Relaxed structures from a DFT study of Si(OEt)4 adsorbed on bare anatase TiO2(101)

They can include metastable forms and reference structures, such as a clean host or a free molecule. Learned potentials proposed many of the starting structures, and made any amorphous part.

A slab (C8H20O164SiTi80), relaxed in r2SCAN+rVV10 with the first 60 atoms held:
273
Lattice="15.2732 0 0 -6.3596 12.6643 0 0 0 37" pbc="T T F"
O 1.022 1.132 5
O 8.659 1.132 5
O -1.777 3.665 5
O 5.859 3.665 5
O 3.06 6.198 5
O 10.697 6.198 5
O 0.261 8.731 5
O 7.897 8.731 5
O -2.538 11.264 5
O 5.098 11.264 5
O 3.832 1.424 5.66
O 11.469 1.424 5.66
O 1.033 3.957 5.66
O 8.669 3.957 5.66
O -1.767 6.49 5.66
O 5.87 6.49 5.66
O 3.071 9.023 5.66
O 10.707 9.023 5.66
O 0.272 11.556 5.66
O 7.908 11.556 5.66
Ti 2.092 2.314 5.878
Ti 9.729 2.314 5.878
Ti -0.707 4.847 5.878
Ti 6.929 4.847 5.878
Ti -3.506 7.38 5.878
Ti 4.13 7.38 5.878
Ti 1.331 9.913 5.878
Ti 8.968 9.913 5.878
Ti -1.468 12.445 5.878
Ti 6.168 12.445 5.878
Ti 0.23 0.257 6.408
Ti 7.866 0.257 6.408
O 6.208 1.238 6.402
O 13.845 1.238 6.402
Ti 5.067 2.79 6.408
Ti 12.704 2.79 6.408
O 3.409 3.77 6.402
O 11.046 3.77 6.402
Ti 2.268 5.323 6.408
Ti 9.905 5.323 6.408
O 0.61 6.303 6.402
O 8.247 6.303 6.402
Ti -0.531 7.856 6.408
Ti 7.105 7.856 6.408
O -2.189 8.836 6.402
O 5.447 8.836 6.402
Ti -3.331 10.389 6.408
Ti 4.306 10.389 6.408
O -4.988 11.369 6.402
O 2.648 11.369 6.402
O 1.455 1.611 7.378
O 9.092 1.611 7.378
O -1.344 4.144 7.378
O 6.293 4.144 7.378
O 3.494 6.676 7.378
O 11.13 6.676 7.378
O 0.694 9.209 7.378
O 8.331 9.209 7.378
O -2.105 11.742 7.378
O 5.532 11.742 7.378
O 4.782 2.474 8.448
O 1.982 5.006 8.446
O -0.817 7.538 8.447
O 6.823 7.539 8.448
O -3.618 10.072 8.45
O 4.024 10.075 8.447
O 1.222 12.607 8.447
O 12.417 2.469 8.457
O 9.621 5.004 8.45
O 8.855 12.601 8.457
Ti 1.107 1.228 9.32
Ti 8.757 1.237 9.32
Ti -1.69 3.76 9.32
Ti 5.956 3.768 9.32
Ti 3.155 6.299 9.319
Ti 10.794 6.301 9.322
Ti 0.353 8.836 9.32
Ti 7.995 8.837 9.321
Ti -2.447 11.37 9.322
Ti 5.198 11.371 9.319
O 2.78 0.265 9.386
O 10.421 0.266 9.386
O -0.02 2.795 9.387
O 7.623 2.799 9.384
O 4.823 5.331 9.384
O 12.458 5.329 9.386
O 2.023 7.865 9.382
O 9.66 7.865 9.385
O -0.779 10.398 9.384
O 6.861 10.398 9.387
O 5.188 0.113 9.92
O 12.826 0.11 9.934
O 2.389 2.644 9.92
O 10.028 2.643 9.934
O -0.408 5.176 9.922
O 7.23 5.178 9.923
O -3.206 7.709 9.924
O 4.431 7.711 9.916
O 1.629 10.245 9.916
O 9.266 10.242 9.934
Ti 4.041 1.664 9.985
Ti 11.68 1.657 10.012
Ti 1.246 4.192 9.985
Ti 8.884 4.196 9.989
Ti -1.549 6.722 9.986
Ti 6.084 6.728 9.984
Ti -4.348 9.258 9.99
Ti 3.282 9.258 9.979
Ti 0.483 11.794 9.983
Ti 8.12 11.788 10.012
O 8.042 0.449 10.844
O 5.241 2.981 10.843
O 2.441 5.512 10.841
O 10.08 5.516 10.847
O -0.362 8.048 10.842
O 7.279 8.05 10.846
O -3.16 10.583 10.847
O 4.484 10.585 10.846
O 0.4 0.446 10.853
O 12.874 2.98 10.853
O 5.805 6.414 11.947
O 3.004 8.948 11.931
O 0.202 11.482 11.946
O 3.762 1.347 11.951
O 11.399 1.334 11.979
O 0.964 3.877 11.951
O 8.601 3.882 11.955
O -1.837 6.411 11.953
O 10.64 8.944 11.957
O 7.827 11.475 11.979
Ti 0.105 0.125 12.813
Ti 7.763 0.14 12.802
Ti 4.958 2.666 12.807
Ti 12.585 2.654 12.813
Ti 2.157 5.195 12.807
Ti 9.8 5.2 12.812
Ti -0.649 7.735 12.808
Ti 7.003 7.739 12.804
Ti -3.446 10.271 12.813
Ti 4.208 10.278 12.792
O 6.615 1.686 12.872
O 14.246 1.683 12.882
O 3.815 4.216 12.868
O 11.451 4.215 12.88
O 1.009 6.746 12.859
O 8.654 6.752 12.875
O -1.79 9.285 12.871
O 5.855 9.287 12.883
O -4.59 11.816 12.88
O 3.056 11.819 12.882
O 1.381 1.532 13.413
O 9.018 1.532 13.419
O -1.415 4.062 13.415
O 6.22 4.063 13.411
O 3.421 6.595 13.394
O 11.06 6.594 13.418
Ti 2.279 8.152 13.438
O 0.618 9.131 13.394
O 8.261 9.127 13.422
O -2.181 11.665 13.41
Ti 3.041 0.567 13.475
Ti 10.676 0.554 13.542
Ti 0.249 3.092 13.476
Ti 7.887 3.097 13.477
Ti -2.542 5.619 13.479
Ti 5.087 5.626 13.465
Ti 9.931 8.155 13.482
Ti -0.516 10.695 13.465
Ti 7.122 10.679 13.543
O 5.451 11.653 13.469
O 4.219 1.862 14.347
O 1.425 4.393 14.347
O -1.375 6.926 14.35
O 6.264 6.919 14.342
O 3.452 9.446 14.317
O 0.657 11.991 14.34
O 11.865 1.862 14.365
O 9.063 4.39 14.352
O -4.174 9.457 14.355
O 8.302 11.995 14.366
O 2.716 0.194 15.422
O -0.079 2.727 15.422
O 7.553 2.726 15.422
O 4.749 5.258 15.41
O 12.394 5.259 15.426
O 1.953 7.788 15.383
O 9.598 7.786 15.426
O -0.844 10.32 15.41
O 10.316 0.232 15.476
O 6.838 10.289 15.477
Ti 3.2 9.166 16.303
O 5.601 0.575 16.38
O 13.242 0.571 16.403
Ti 3.945 1.55 16.388
Ti 11.574 1.547 16.388
O 2.803 3.107 16.396
O 10.442 3.111 16.404
Ti 1.143 4.086 16.392
Ti 8.781 4.081 16.393
O 0.007 5.639 16.39
O 7.644 5.632 16.387
Ti -1.65 6.616 16.394
Ti 5.981 6.629 16.364
O -2.792 8.168 16.401
O 4.849 8.165 16.377
Ti -4.453 9.149 16.397
O 2.04 10.709 16.375
O 9.688 10.701 16.406
Ti 0.399 11.681 16.362
Ti 8.018 11.674 16.39
Ti -0.718 2.022 16.918
Ti 6.909 2.024 16.915
Ti 4.119 4.564 16.912
Ti 11.762 4.554 16.924
Ti 1.334 7.106 16.895
Ti 8.959 7.08 16.92
Ti -1.474 9.627 16.913
O 4.459 10.557 16.92
Ti -4.279 12.159 16.922
Ti 6.146 9.623 17.037
Ti 3.361 12.143 17.036
O 5.177 2.916 17.148
O 2.381 5.455 17.145
O -0.412 7.983 17.144
O 0.349 0.387 17.151
O 7.962 0.38 17.165
O 12.821 2.92 17.151
O 10.014 5.445 17.159
O 7.217 7.963 17.166
O -3.214 10.512 17.15
O 2.41 8.295 17.747
O 3.16 0.674 17.801
O 10.824 0.707 17.829
O 0.352 3.212 17.801
O 7.988 3.201 17.804
O -2.442 5.743 17.804
O 5.19 5.749 17.79
O 10.02 8.274 17.807
O -0.398 10.809 17.789
O 7.257 10.845 17.831
O 5.252 9.366 19.154
O 3.195 11.229 19.154
H 5.98 7.45 19.319
H 1.216 11.764 19.319
H 8.951 1.23 19.504
H 7.962 9.03 19.51
H 11.909 0.415 19.927
H 6.858 11.892 19.926
C 5.958 8.334 19.952
C 2.099 11.832 19.951
Si 4.284 10.365 20.082
H 3.034 7.671 20.222
H 1.724 8.846 20.234
C 8.773 0.584 20.363
C 7.336 8.787 20.367
C 6.09 12.36 20.549
H 5.341 8.114 20.824
C 2.537 8.429 20.837
H 1.943 11.198 20.825
H 7.917 0.979 20.916
H 7.813 7.973 20.919
H 9.644 0.618 21.018
H 7.282 9.655 21.024
O 5.172 11.346 20.996
O 3.473 9.469 21.155
H 13.757 1.136 21.446
C 13.054 0.361 21.759
H 1.304 7.044 21.911
C 2.02 7.839 22.125
H 12.281 0.824 22.374
H 7.232 12.3 22.373
H 2.837 7.42 22.713
H 1.521 8.601 22.725

A slab (C8H20O164SiTi80), relaxed in r2SCAN+rVV10 with the first 60 atoms held:
273
Lattice="15.2732 0 0 -6.3596 12.6643 0 0 0 37" pbc="T T F"
O 1.022 1.132 5
O 8.659 1.132 5
O -1.777 3.665 5
O 5.859 3.665 5
O 3.06 6.198 5
O 10.697 6.198 5
O 0.261 8.731 5
O 7.897 8.731 5
O -2.538 11.264 5
O 5.098 11.264 5
O 3.832 1.424 5.66
O 11.469 1.424 5.66
O 1.033 3.957 5.66
O 8.669 3.957 5.66
O -1.767 6.49 5.66
O 5.87 6.49 5.66
O 3.071 9.023 5.66
O 10.707 9.023 5.66
O 0.272 11.556 5.66
O 7.908 11.556 5.66
Ti 2.092 2.314 5.878
Ti 9.729 2.314 5.878
Ti -0.707 4.847 5.878
Ti 6.929 4.847 5.878
Ti -3.506 7.38 5.878
Ti 4.13 7.38 5.878
Ti 1.331 9.913 5.878
Ti 8.968 9.913 5.878
Ti -1.468 12.445 5.878
Ti 6.168 12.445 5.878
Ti 0.23 0.257 6.408
Ti 7.866 0.257 6.408
O 6.208 1.238 6.402
O 13.845 1.238 6.402
Ti 5.067 2.79 6.408
Ti 12.704 2.79 6.408
O 3.409 3.77 6.402
O 11.046 3.77 6.402
Ti 2.268 5.323 6.408
Ti 9.905 5.323 6.408
O 0.61 6.303 6.402
O 8.247 6.303 6.402
Ti -0.531 7.856 6.408
Ti 7.105 7.856 6.408
O -2.189 8.836 6.402
O 5.447 8.836 6.402
Ti -3.331 10.389 6.408
Ti 4.306 10.389 6.408
O -4.988 11.369 6.402
O 2.648 11.369 6.402
O 1.455 1.611 7.378
O 9.092 1.611 7.378
O -1.344 4.144 7.378
O 6.293 4.144 7.378
O 3.494 6.676 7.378
O 11.13 6.676 7.378
O 0.694 9.209 7.378
O 8.331 9.209 7.378
O -2.105 11.742 7.378
O 5.532 11.742 7.378
O 12.418 2.474 8.447
O 1.985 5.005 8.449
O 9.619 5.005 8.448
O -0.814 7.539 8.448
O 6.82 7.538 8.447
O -3.614 10.074 8.449
O 4.019 10.072 8.449
O 8.859 12.606 8.447
O 4.78 2.47 8.456
O 1.219 12.602 8.456
Ti 1.12 1.237 9.32
Ti 8.744 1.229 9.32
Ti -1.681 3.768 9.32
Ti 5.948 3.761 9.32
Ti 3.157 6.301 9.322
Ti 10.79 6.3 9.32
Ti 0.358 8.836 9.32
Ti 7.991 8.836 9.32
Ti -2.441 11.369 9.32
Ti 5.19 11.37 9.321
O 2.784 0.266 9.386
O 10.417 0.265 9.385
O -0.014 2.799 9.383
O 7.617 2.795 9.388
O 4.822 5.329 9.386
O 12.459 5.331 9.385
O 2.024 7.865 9.384
O 9.66 7.865 9.384
O -0.776 10.397 9.386
O 6.858 10.398 9.384
O 5.19 0.11 9.931
O 12.825 0.113 9.92
O 2.391 2.643 9.932
O 10.025 2.644 9.922
O -0.407 5.178 9.922
O 7.228 5.175 9.922
O -3.206 7.711 9.919
O 4.43 7.709 9.924
O 1.629 10.242 9.932
O 9.266 10.245 9.919
Ti 4.043 1.657 10.008
Ti 11.678 1.664 9.985
Ti 1.247 4.196 9.988
Ti 8.883 4.192 9.988
Ti -1.553 6.727 9.984
Ti 6.088 6.723 9.986
Ti -4.353 9.259 9.985
Ti 3.288 9.258 9.989
Ti 0.483 11.788 10.01
Ti 8.12 11.794 9.983
O 0.404 0.45 10.844
O 12.878 2.981 10.843
O 2.442 5.515 10.846
O 10.075 5.514 10.843
O -0.358 8.05 10.845
O 7.278 8.047 10.842
O -3.153 10.584 10.848
O 4.477 10.582 10.846
O 8.037 0.446 10.851
O 5.237 2.98 10.852
O 11.399 1.347 11.95
O -1.833 6.414 11.947
O 10.641 8.947 11.941
O 7.84 11.482 11.946
O 3.763 1.333 11.974
O 0.963 3.882 11.953
O 8.599 3.878 11.955
O 5.801 6.411 11.953
O 3.004 8.944 11.955
O 0.189 11.476 11.975
Ti 0.125 0.14 12.801
Ti 7.742 0.125 12.81
Ti 4.95 2.656 12.809
Ti 12.594 2.666 12.807
Ti 2.162 5.2 12.81
Ti 9.791 5.196 12.81
Ti -0.634 7.738 12.802
Ti 6.991 7.734 12.808
Ti -3.431 10.275 12.801
Ti 4.192 10.27 12.811
O 6.61 1.683 12.882
O 14.249 1.684 12.875
O 3.815 4.215 12.878
O 11.45 4.218 12.866
O 8.647 6.747 12.867
O 1.016 6.75 12.875
O -1.783 9.286 12.883
O 5.849 9.285 12.869
O -4.581 11.819 12.879
O 3.047 11.816 12.878
O 1.381 1.533 13.413
O 9.017 1.531 13.414
O -1.417 4.063 13.411
O 6.22 4.062 13.418
O 3.423 6.594 13.414
O 11.057 6.596 13.4
O 0.625 9.126 13.417
O 8.257 9.13 13.398
O 5.457 11.664 13.408
Ti 3.039 0.553 13.532
Ti 10.678 0.566 13.473
Ti 0.25 3.097 13.476
Ti 7.886 3.091 13.483
Ti -2.552 5.626 13.464
Ti 5.094 5.619 13.477
Ti 2.294 8.155 13.479
Ti 9.919 8.155 13.454
Ti -0.516 10.679 13.539
Ti 7.12 10.692 13.463
O -2.185 11.653 13.47
O 11.852 1.865 14.345
O 1.425 4.389 14.349
O -1.375 6.92 14.342
O 6.263 6.925 14.349
O -4.184 9.452 14.33
O 8.3 11.987 14.342
O 4.226 1.861 14.36
O 9.061 4.392 14.351
O 3.465 9.454 14.352
O 0.666 11.994 14.36
O 10.356 0.191 15.419
O -0.082 2.723 15.423
O 7.557 2.726 15.43
O 4.754 5.265 15.423
O 12.383 5.257 15.407
O 1.959 7.785 15.424
O 9.596 7.794 15.403
O 6.794 10.317 15.405
O 2.67 0.236 15.469
O -0.795 10.284 15.471
Ti -4.431 9.169 16.331
O 5.603 0.569 16.396
O 13.239 0.576 16.371
Ti 11.579 1.549 16.386
Ti 3.939 1.552 16.375
O 2.803 3.114 16.394
O 10.436 3.103 16.398
Ti 1.142 4.08 16.392
Ti 8.775 4.086 16.397
O 0.007 5.631 16.379
O 7.645 5.641 16.396
Ti -1.655 6.624 16.359
Ti 5.989 6.615 16.393
O -2.788 8.163 16.391
O 4.842 8.165 16.398
Ti 3.182 9.146 16.394
O 2.055 10.7 16.392
O 9.676 10.711 16.403
Ti 0.385 11.67 16.382
Ti 8.029 11.684 16.358
Ti -0.728 2.024 16.917
Ti 6.918 2.019 16.928
Ti 4.122 4.557 16.918
Ti 11.752 4.56 16.908
Ti 1.322 7.079 16.92
Ti 8.975 7.11 16.915
Ti 6.158 9.624 16.906
O -3.165 10.569 16.923
Ti 3.358 12.155 16.916
Ti -1.476 9.621 17.038
Ti -4.278 12.155 17.028
O 7.99 0.385 17.139
O 5.18 2.925 17.135
O 12.811 2.912 17.148
O 10.019 5.453 17.146
O 7.223 7.985 17.144
O 4.419 10.507 17.148
O 0.319 0.38 17.177
O 2.374 5.444 17.163
O -0.42 7.954 17.173
O 3.181 0.721 17.821
O 10.797 0.67 17.799
O 0.35 3.202 17.805
O 7.985 3.213 17.808
O -2.438 5.733 17.784
O 5.194 5.74 17.803
O 2.381 8.274 17.806
O 10.047 8.297 17.772
O -0.357 10.831 17.822
O 7.217 10.819 17.782
H 5.796 0.775 18.932
O -2.384 9.37 19.149
H -1.886 7.384 19.232
O -4.384 11.247 19.185
H 8.843 11.388 19.166
H 0.192 8.748 19.695
H 0.923 0.974 19.787
C -1.889 8.224 19.921
C -5.641 11.494 19.905
C 5.767 1.003 20
Si -3.072 10.63 19.987
H 3.62 0.907 20.101
H 5.799 2.083 20.15
O -1.891 11.689 20.221
C 0.728 0.2 20.533
C 4.486 0.414 20.545
H 6.642 0.548 20.464
C -0.518 8.504 20.487
H 9.514 10.708 20.648
H -2.622 8.013 20.7
H 15.028 0.397 20.987
H -0.158 7.617 21.014
H -0.535 9.339 21.19
H 1.487 0.273 21.316
O -3.658 10.063 21.388
H 4.438 0.522 21.636
H -2.155 10.767 22.632
C -3.015 10.09 22.663
H -2.64 9.084 22.877
H -4.364 11.535 23.518
H -4.867 9.852 23.73
C -4.008 10.523 23.716
H -3.541 10.509 24.703

A slab (C8H20O164SiTi80), relaxed in r2SCAN+rVV10 with the first 60 atoms held:
273
Lattice="15.2732 0 0 -6.3596 12.6643 0 0 0 37" pbc="T T F"
O 1.022 1.132 5
O 8.659 1.132 5
O -1.777 3.665 5
O 5.859 3.665 5
O 3.06 6.198 5
O 10.697 6.198 5
O 0.261 8.731 5
O 7.897 8.731 5
O -2.538 11.264 5
O 5.098 11.264 5
O 3.832 1.424 5.66
O 11.469 1.424 5.66
O 1.033 3.957 5.66
O 8.669 3.957 5.66
O -1.767 6.49 5.66
O 5.87 6.49 5.66
O 3.071 9.023 5.66
O 10.707 9.023 5.66
O 0.272 11.556 5.66
O 7.908 11.556 5.66
Ti 2.092 2.314 5.878
Ti 9.729 2.314 5.878
Ti -0.707 4.847 5.878
Ti 6.929 4.847 5.878
Ti -3.506 7.38 5.878
Ti 4.13 7.38 5.878
Ti 1.331 9.913 5.878
Ti 8.968 9.913 5.878
Ti -1.468 12.445 5.878
Ti 6.168 12.445 5.878
Ti 0.23 0.257 6.408
Ti 7.866 0.257 6.408
O 6.208 1.238 6.402
O 13.845 1.238 6.402
Ti 5.067 2.79 6.408
Ti 12.704 2.79 6.408
O 3.409 3.77 6.402
O 11.046 3.77 6.402
Ti 2.268 5.323 6.408
Ti 9.905 5.323 6.408
O 0.61 6.303 6.402
O 8.247 6.303 6.402
Ti -0.531 7.856 6.408
Ti 7.105 7.856 6.408
O -2.189 8.836 6.402
O 5.447 8.836 6.402
Ti -3.331 10.389 6.408
Ti 4.306 10.389 6.408
O -4.988 11.369 6.402
O 2.648 11.369 6.402
O 1.455 1.611 7.378
O 9.092 1.611 7.378
O -1.344 4.144 7.378
O 6.293 4.144 7.378
O 3.494 6.676 7.378
O 11.13 6.676 7.378
O 0.694 9.209 7.378
O 8.331 9.209 7.378
O -2.105 11.742 7.378
O 5.532 11.742 7.378
O 12.419 2.474 8.448
O 1.985 5.005 8.45
O 9.62 5.006 8.447
O -0.814 7.539 8.448
O 6.82 7.538 8.447
O -3.613 10.074 8.448
O 4.019 10.072 8.449
O 8.859 12.607 8.447
O 4.78 2.47 8.456
O 1.219 12.602 8.456
Ti 1.12 1.237 9.32
Ti 8.745 1.229 9.32
Ti -1.681 3.768 9.32
Ti 5.948 3.76 9.32
Ti 3.158 6.301 9.322
Ti 10.791 6.3 9.32
Ti 0.358 8.836 9.321
Ti 7.99 8.835 9.32
Ti -2.44 11.369 9.32
Ti 5.19 11.37 9.322
O 2.784 0.266 9.387
O 10.417 0.265 9.385
O -0.013 2.799 9.384
O 7.617 2.795 9.388
O 4.822 5.329 9.386
O 12.46 5.331 9.384
O 2.024 7.865 9.384
O 9.66 7.865 9.383
O -0.776 10.397 9.387
O 6.858 10.397 9.384
O 5.19 0.11 9.933
O 12.825 0.113 9.919
O 2.391 2.643 9.933
O 10.026 2.644 9.921
O -0.407 5.178 9.923
O 7.229 5.176 9.922
O -3.206 7.711 9.919
O 4.431 7.709 9.924
O 1.629 10.242 9.932
O 9.266 10.245 9.918
Ti 4.043 1.657 10.01
Ti 11.678 1.664 9.985
Ti 1.248 4.196 9.989
Ti 8.883 4.193 9.986
Ti -1.553 6.727 9.984
Ti 6.088 6.722 9.986
Ti -4.354 9.259 9.983
Ti 3.288 9.258 9.989
Ti 0.483 11.788 10.009
Ti 8.12 11.793 9.983
O 0.405 0.449 10.844
O 12.878 2.981 10.843
O 2.443 5.515 10.847
O 10.076 5.514 10.842
O -0.357 8.05 10.845
O 7.278 8.046 10.843
O -3.154 10.584 10.848
O 4.477 10.583 10.846
O 8.038 0.446 10.851
O 5.237 2.98 10.852
O -1.832 6.414 11.948
O 10.64 8.947 11.939
O 7.84 11.481 11.945
O 3.763 1.334 11.977
O 11.399 1.347 11.95
O 0.964 3.882 11.954
O 8.601 3.878 11.952
O 5.801 6.411 11.953
O 3.004 8.943 11.955
O 0.191 11.475 11.975
Ti 0.126 0.14 12.8
Ti 7.743 0.126 12.81
Ti 4.949 2.654 12.811
Ti 12.594 2.667 12.807
Ti 2.163 5.199 12.811
Ti 9.793 5.197 12.809
Ti -0.633 7.738 12.803
Ti 6.99 7.734 12.809
Ti -3.431 10.275 12.799
Ti 4.192 10.27 12.812
O 6.611 1.684 12.878
O 14.25 1.685 12.874
O 3.814 4.213 12.88
O 11.451 4.218 12.867
O 8.647 6.747 12.866
O 1.017 6.75 12.875
O -1.782 9.286 12.882
O 5.849 9.284 12.869
O -4.58 11.819 12.882
O 3.047 11.815 12.88
O 1.381 1.532 13.415
O 9.018 1.531 13.411
O -1.417 4.063 13.412
O 6.221 4.062 13.415
O 3.423 6.593 13.415
O 11.057 6.596 13.4
O 0.626 9.126 13.417
O 8.256 9.13 13.399
O 5.456 11.664 13.408
Ti 3.039 0.552 13.539
Ti 10.678 0.566 13.473
Ti 0.25 3.096 13.477
Ti 7.886 3.091 13.476
Ti -2.551 5.626 13.466
Ti 5.094 5.619 13.479
Ti 2.294 8.155 13.479
Ti 9.918 8.155 13.452
Ti -0.516 10.679 13.537
Ti 7.121 10.693 13.463
O -2.185 11.653 13.469
O 11.853 1.864 14.345
O 9.061 4.391 14.349
O -1.374 6.92 14.343
O -4.182 9.448 14.327
O 8.296 11.989 14.34
O 4.233 1.859 14.364
O 1.426 4.389 14.35
O 6.262 6.925 14.35
O 3.466 9.454 14.352
O 0.663 11.998 14.362
O 10.353 0.193 15.42
O -0.083 2.725 15.422
O 7.556 2.724 15.421
O 4.758 5.259 15.426
O 12.384 5.257 15.41
O 1.963 7.784 15.424
O 9.595 7.793 15.4
O 6.792 10.318 15.407
O 2.674 0.238 15.471
O -0.793 10.285 15.468
Ti -4.435 9.168 16.326
O 5.599 0.562 16.417
O 13.237 0.576 16.373
Ti 3.933 1.549 16.381
Ti 11.579 1.55 16.386
O 2.806 3.113 16.396
O 10.438 3.105 16.397
Ti 1.144 4.08 16.393
Ti 8.777 4.086 16.393
O 0.009 5.63 16.383
O 7.645 5.639 16.395
Ti -1.653 6.623 16.363
Ti 5.99 6.614 16.394
O -2.787 8.162 16.393
O 4.844 8.166 16.399
Ti 3.186 9.145 16.394
O 2.057 10.701 16.392
O 9.674 10.709 16.391
Ti 0.388 11.667 16.38
Ti 8.029 11.684 16.357
Ti -0.728 2.025 16.916
Ti 6.917 2.018 16.916
Ti 4.126 4.554 16.924
Ti 11.754 4.562 16.912
Ti 1.324 7.079 16.919
Ti 8.975 7.11 16.914
Ti 6.161 9.625 16.91
O -3.164 10.57 16.904
Ti 3.359 12.156 16.919
Ti -1.484 9.618 17.028
Ti -4.283 12.149 17.032
O 7.986 0.383 17.148
O 5.183 2.918 17.148
O 12.811 2.914 17.149
O 10.018 5.452 17.146
O 7.224 7.985 17.144
O 4.421 10.509 17.149
O 0.319 0.381 17.168
O 2.378 5.443 17.162
O -0.416 7.957 17.164
O 3.17 0.722 17.826
O 10.797 0.672 17.799
O 0.352 3.2 17.805
O 7.984 3.207 17.801
O -2.438 5.738 17.788
O 5.196 5.741 17.805
O 2.383 8.275 17.805
O 10.047 8.296 17.768
O -0.356 10.823 17.821
O 7.224 10.818 17.783
H 5.175 0.074 18.951
O -4.395 11.235 19.135
H -1.737 7.472 19.245
O -2.367 9.42 19.152
H 8.858 11.583 19.198
H 1.144 1.082 19.735
H 0.269 8.95 19.663
C -1.779 8.314 19.929
C -5.589 11.627 19.901
C 5.188 0.077 20.039
Si -3.108 10.638 20.013
H 3.876 1.766 20.202
H 5.599 2.169 20.257
H -0.182 12.414 20.369
C 0.935 0.336 20.505
C -0.42 8.687 20.467
O -2.114 11.781 20.529
C 4.847 1.444 20.579
H -2.48 8.07 20.726
H 9.518 10.862 20.659
H 0.01 0.616 21.014
H -0.006 7.835 21.011
H 1.747 0.36 21.234
H -0.483 9.533 21.155
O -3.718 9.939 21.335
H 4.824 1.44 21.671
C -3.646 10.372 22.693
H -3.041 11.28 22.758
H -4.664 10.614 23.017
H -2.037 9.05 23.245
H -3.655 8.36 23.457
C -3.062 9.271 23.548
H -3.052 9.573 24.596
